Relaxed structures: Bi2Te2Se on GaSe

In the stack, the two sheets are strained by up to about 3% to share a cell.

The stack (Bi6Ga8Se11Te6), relaxed in r2SCAN+rVV10:
31
Lattice="7.4644 0 0 -3.7322 6.4644 0 0 0 29.766" pbc="T T F"
Se 0 2.155 6.993
Se 3.732 2.155 6.992
Se -1.866 5.387 6.992
Se 1.865 5.387 6.993
Ga 0 -0.001 8.166
Ga 3.731 0.001 8.167
Ga -1.866 3.232 8.167
Ga 1.867 3.233 8.166
Ga 3.73 0.001 10.602
Ga 1.869 3.233 10.601
Ga 5.597 3.232 10.602
Ga -3.732 6.463 10.6
Se 0.006 2.154 11.766
Se 3.733 2.155 11.782
Se -1.868 5.383 11.777
Se 1.862 5.391 11.773
Te 2.801 0.174 15.517
Te -0.942 2.326 15.524
Te 2.803 4.474 15.52
Bi 0.31 0.169 17.279
Bi 4.043 2.325 17.277
Bi 0.31 4.48 17.279
Se 5.288 0.167 19.141
Se 1.551 2.325 19.141
Se -2.176 4.482 19.14
Bi 2.798 0.17 21.002
Bi -0.933 2.324 21.003
Bi 2.798 4.48 21.003
Te 0.31 0.17 22.754
Te 4.042 2.325 22.755
Te 0.31 4.48 22.754
